Relaxed structures: CaCo3CuB

Biaxial strain was applied to CaCo3CuB in the (0001) plane. Positive strain is tensile. Indices refer to the conventional cell of the ordered crystal (P6/mmm). The atoms and the rest of the lattice relaxed, so that the only stress is the imposed one.

CaCo3CuB (P6/mmm), -1.5% biaxial strain in the (0001) plane, spin-polarized, relaxed in PBEsol (VASP):
{"group": "P6/mmm", "cell": {"a": 4.917, "c": 6.889}, "sites": [["B", "2d", "1/3", "2/3", 0.5], ["Ca", "1a", 0, 0, 0], ["Ca", "1b", 0, 0, 0.5], ["Co", "6i", 0, 0.5, 0.2937], ["Cu", "2c", "1/3", "2/3", 0]]}

CaCo3CuB (P6/mmm), -0.75% biaxial strain in the (0001) plane, spin-polarized, relaxed in PBEsol (VASP):
{"group": "P6/mmm", "cell": {"a": 4.955, "c": 6.846}, "sites": [["B", "2d", "1/3", "2/3", 0.5], ["Ca", "1a", 0, 0, 0], ["Ca", "1b", 0, 0, 0.5], ["Co", "6i", 0, 0.5, 0.2947], ["Cu", "2c", "1/3", "2/3", 0]]}

CaCo3CuB (P6/mmm), +0.75% biaxial strain in the (0001) plane, spin-polarized, relaxed in PBEsol (VASP):
{"group": "P6/mmm", "cell": {"a": 5.03, "c": 6.756}, "sites": [["B", "2d", "1/3", "2/3", 0.5], ["Ca", "1a", 0, 0, 0], ["Ca", "1b", 0, 0, 0.5], ["Co", "6i", 0, 0.5, 0.2965], ["Cu", "2c", "1/3", "2/3", 0]]}

CaCo3CuB (P6/mmm), +1.5% biaxial strain in the (0001) plane, spin-polarized, relaxed in PBEsol (VASP):
{"group": "P6/mmm", "cell": {"a": 5.067, "c": 6.712}, "sites": [["B", "2d", "1/3", "2/3", 0.5], ["Ca", "1a", 0, 0, 0], ["Ca", "1b", 0, 0, 0.5], ["Co", "6i", 0, 0.5, 0.2974], ["Cu", "2c", "1/3", "2/3", 0]]}

CaCo3CuB (P6/mmm), +1.5% biaxial strain in the (0001) plane, other dimensions held, spin-polarized, relaxed in PBEsol (VASP):
{"group": "P6/mmm", "cell": {"a": 5.067, "c": 6.802}, "sites": [["B", "2d", "1/3", "2/3", 0.5], ["Ca", "1a", 0, 0, 0], ["Ca", "1b", 0, 0, 0.5], ["Co", "6i", 0, 0.5, 0.2978], ["Cu", "2c", "1/3", "2/3", 0]]}
